Relaxed structures: GaAs0.375Sb0.625/AlAs on AlAs0.875Sb0.125(110)

Each layer is strained to the substrate's lattice, and an alloy is one quasirandom cell.

Bulk GaAs0.375Sb0.625, strained in its (110) plane (GaAs0.375Sb0.625), relaxed in r2SCAN+rVV10:
{"group": "Pm", "cell": {"a": 8.598, "b": 8.101, "c": 11.456, "beta": 90.0}, "sites": [["As", "1a", 0.377, 0, 0.6329], ["As", "1a", 0.3802, 0, 0.1212], ["As", "1a", 0.872, 0, 0.6331], ["As", "1b", 0.3792, 0.5, 0.6316], ["As", "2c", 0.6202, 0.2465, 0.8711], ["Ga", "1a", 0.1247, 0, 0.7362], ["Ga", "1a", 0.1401, 0, 0.2378], ["Ga", "1a", 0.6121, 0, 0.2422], ["Ga", "1a", 0.6237, 0, 0.7477], ["Ga", "1b", 0.125, 0.5, 0.2468], ["Ga", "1b", 0.1392, 0.5, 0.7436], ["Ga", "1b", 0.6136, 0.5, 0.7548], ["Ga", "1b", 0.6256, 0.5, 0.2529], ["Ga", "2c", 0.3763, 0.2489, 0.5137], ["Ga", "2c", 0.3868, 0.2378, 0.9948], ["Ga", "2c", 0.8608, 0.2491, 0.9859], ["Ga", "2c", 0.8741, 0.2357, 0.5047], ["Sb", "1a", 0.872, 0, 0.1236], ["Sb", "1b", 0.3797, 0.5, 0.1234], ["Sb", "1b", 0.8706, 0.5, 0.1225], ["Sb", "1b", 0.8736, 0.5, 0.6316], ["Sb", "2c", 0.1274, 0.2464, 0.875], ["Sb", "2c", 0.1289, 0.2456, 0.3811], ["Sb", "2c", 0.6214, 0.2449, 0.3828]]}

Bulk AlAs, strained in its (110) plane (AlAs), relaxed in r2SCAN+rVV10:
{"group": "Imm2", "cell": {"a": 3.982, "b": 4.05, "c": 5.728}, "sites": [["Al", "2a", 0, 0, 0.2512], ["As", "2b", 0, 0.5, 0.4988]]}

A superlattice of the two layers (32 Al, 44 As, 32 Ga and 20 Sb atoms), relaxed in r2SCAN:
128
Lattice="8.1006 0 0 0 11.456 0 0 0 33.1214" pbc="T T T"
Ga 0.103 5.711 1
Ga 3.948 5.711 1
Ga 0.002 0.213 1.134
Ga 4.048 0.213 1.134
As 2.025 4.219 1.083
Sb 6.075 4.23 1.116
Sb 2.025 10.075 1.129
Sb 6.075 10.079 1.089
As 0.028 1.511 3.23
As 4.022 1.511 3.23
Ga 2.025 2.937 3.236
Sb 0.047 7.1 3.202
Sb 4.004 7.1 3.202
Ga 6.076 8.594 3.206
Ga 6.075 2.847 3.351
Ga 2.025 8.725 3.354
Ga 0.095 0.093 5.242
Ga 3.955 0.093 5.242
Ga 0.008 5.616 5.331
Ga 4.042 5.616 5.331
As 2.025 10.103 5.345
Sb 6.076 10.068 5.327
As 2.025 4.248 5.351
As 6.075 4.262 5.354
Ga 6.075 2.978 7.415
Ga 2.025 8.772 7.409
Sb 0.027 1.465 7.478
Sb 4.024 1.465 7.478
Ga 2.025 3.054 7.514
Sb 0.037 7.13 7.467
Sb 4.013 7.13 7.467
Ga 6.075 8.664 7.526
As 2.025 4.245 9.683
Sb 6.075 4.266 9.696
Ga 0.118 5.718 9.661
Ga 3.933 5.718 9.661
Sb 2.025 10.069 9.718
Sb 6.075 10.081 9.718
Ga 0.007 0.193 9.771
Ga 4.043 0.193 9.771
As 0.029 1.519 11.832
As 4.021 1.519 11.832
Ga 2.025 2.934 11.819
Sb 0.044 7.101 11.846
Sb 4.006 7.101 11.846
Ga 6.075 8.588 11.833
Ga 6.075 2.85 11.932
Ga 2.025 8.717 11.965
Ga 0.092 0.113 13.835
Ga 3.959 0.113 13.835
As 2.025 4.241 13.948
Sb 6.075 10.089 13.936
As 6.075 4.242 13.975
Ga 0.002 5.61 13.962
Ga 4.048 5.61 13.962
As 2.025 10.116 13.956
Ga 2.025 8.766 16.033
Sb 0.016 1.436 16.084
Sb 4.035 1.436 16.085
Ga 2.025 3.03 16.096
Ga 6.075 2.998 16.082
Sb 0.018 7.135 16.086
Sb 4.032 7.135 16.086
Ga 6.075 8.7 16.151
As 2.025 4.29 18.213
As 6.075 4.291 18.185
As 2.025 9.993 18.179
As 6.075 10 18.229
Al 0.005 5.673 18.278
Al 4.045 5.673 18.278
Al 0.004 11.382 18.252
Al 4.046 11.382 18.252
As 4.052 1.406 20.206
As 8.099 1.406 20.206
Al 2.025 2.807 20.175
Al 6.075 2.817 20.16
As 4.052 7.142 20.23
As 8.099 7.142 20.23
Al 2.025 8.54 20.17
Al 6.075 8.544 20.204
As 2.025 4.261 22.171
As 6.075 4.263 22.16
Al 0.001 5.68 22.198
Al 4.05 5.68 22.198
As 2.025 9.998 22.16
As 6.075 10.001 22.185
Al 0 11.416 22.193
Al 4.05 11.416 22.193
As 0.001 1.406 24.181
As 4.049 1.406 24.181
Al 2.025 2.824 24.171
Al 6.075 2.821 24.156
As 0.001 7.13 24.18
As 4.049 7.13 24.18
Al 6.075 8.549 24.171
Al 2.025 8.551 24.156
As 6.075 4.265 26.147
As 2.025 10 26.146
As 2.025 4.262 26.169
Al 0.001 5.683 26.165
Al 4.05 5.683 26.165
As 6.075 10.002 26.154
Al 0.001 11.417 26.171
Al 4.05 11.417 26.171
Al 6.075 2.819 28.138
As 4.052 7.138 28.145
As 8.099 7.138 28.145
Al 2.025 8.549 28.13
Al 6.075 8.556 28.138
As 4.052 1.397 28.172
As 8.099 1.397 28.172
Al 2.025 2.814 28.164
As 2.025 4.278 30.143
As 6.075 4.282 30.108
Al 0.004 5.683 30.126
Al 4.046 5.683 30.126
As 2.025 9.992 30.12
As 6.075 9.991 30.135
Al 0.006 11.402 30.169
Al 4.044 11.402 30.169
Al 6.075 2.783 32.048
As 0.018 1.442 32.126
As 4.032 1.442 32.126
Al 2.025 2.856 32.148
As 0.015 7.119 32.113
As 4.035 7.119 32.113
Al 2.025 8.529 32.085
Al 6.075 8.504 32.089
